Relaxed crystal structures

BaIrF6 (R-3m), relaxed in PBE:
{"group": "R-3m", "cell": {"a": 7.627, "c": 7.369}, "sites": [["Ba", "3a", 0, 0, 0], ["Ir", "3b", 0, 0, 0.5], ["F", "18h", 0.1167, 0.8833, 0.6647]]}

IrF4 (Fdd2), relaxed in PBE:
{"group": "Fdd2", "cell": {"a": 9.67, "b": 9.508, "c": 6.058}, "sites": [["Ir", "8a", 0, 0, 0], ["F", "16b", 0.1552, 0.1389, 0.0016], ["F", "16b", 0.9065, 0.1107, 0.2087]]}

AuIrF7 (C2/c), relaxed in PBE:
{"group": "C2/c", "cell": {"a": 16.863, "b": 9.782, "c": 7.999, "beta": 142.38}, "sites": [["Au", "4a", 0, 0, 0], ["Ir", "4c", 0.25, 0.25, 0], ["F", "4e", 0, 0.0508, 0.25], ["F", "8f", 0.2358, 0.2085, 0.2035], ["F", "8f", 0.0654, 0.2574, 0.6755], ["F", "8f", 0.275, 0.4398, 0.0955]]}

AuIrF8 (P21), relaxed in PBE:
{"group": "P2_1", "cell": {"a": 5.652, "b": 5.601, "c": 12.995, "beta": 98.12}, "sites": [["Au", "2a", 0.75, 0, -0.0001], ["Ir", "2a", 0.235, 0.8605, 0.3192], ["F", "2a", 0.954, 0.3075, 0.03], ["F", "2a", 0.4538, 0.1927, 0.0291], ["F", "2a", 0.3518, 0.1441, 0.2697], ["F", "2a", 0.3727, 0.6909, 0.2171], ["F", "2a", 0.9521, 0.8959, 0.2242], ["F", "2a", 0.1169, 0.5755, 0.3658], ["F", "2a", 0.0975, 0.0304, 0.419], ["F", "2a", 0.5163, 0.8239, 0.4122]]}

AuIrF8 (C2/m), relaxed in PBE:
{"group": "C2/m", "cell": {"a": 7.625, "b": 8.767, "c": 6.134, "beta": 119.74}, "sites": [["Au", "2a", 0, 0, 0], ["Ir", "2d", 0, 0.5, 0.5], ["F", "4g", 0, 0.2198, 0], ["F", "4h", 0, 0.2886, 0.5], ["F", "4i", 0.2548, 0, 0.5114], ["F", "4i", 0.3169, 0, 0.1387]]}

PtIrF8 (P21), relaxed in PBE:
{"group": "P2_1", "cell": {"a": 5.283, "b": 5.014, "c": 13.186, "beta": 90.35}, "sites": [["Pt", "2a", 0.75, 0, -0.0008], ["Ir", "2a", 0.2464, 0.7337, 0.3163], ["F", "2a", 0.9352, 0.3228, 0.0522], ["F", "2a", 0.4355, 0.1747, 0.0516], ["F", "2a", 0.4674, 0.0236, 0.3119], ["F", "2a", 0.4363, 0.5692, 0.2132], ["F", "2a", 1.0456, 0.8929, 0.2145], ["F", "2a", 0.0256, 0.4436, 0.3174], ["F", "2a", 0.0578, -0.1004, 0.4175], ["F", "2a", 0.4476, 0.5727, 0.4158]]}

AuIrF8 (P-421m), relaxed in PBE:
{"group": "P-42_1m", "cell": {"a": 5.651, "c": 12.763}, "sites": [["Au", "2a", 0, 0, 0], ["Ir", "2c", 0, 0.5, 0.3235], ["F", "4e", 0.3182, 0.8182, 0.9974], ["F", "4e", 0.1655, 0.6655, 0.2186], ["F", "4e", 0.1657, 0.6657, 0.4264], ["F", "4e", 0.266, 0.766, 0.6783]]}
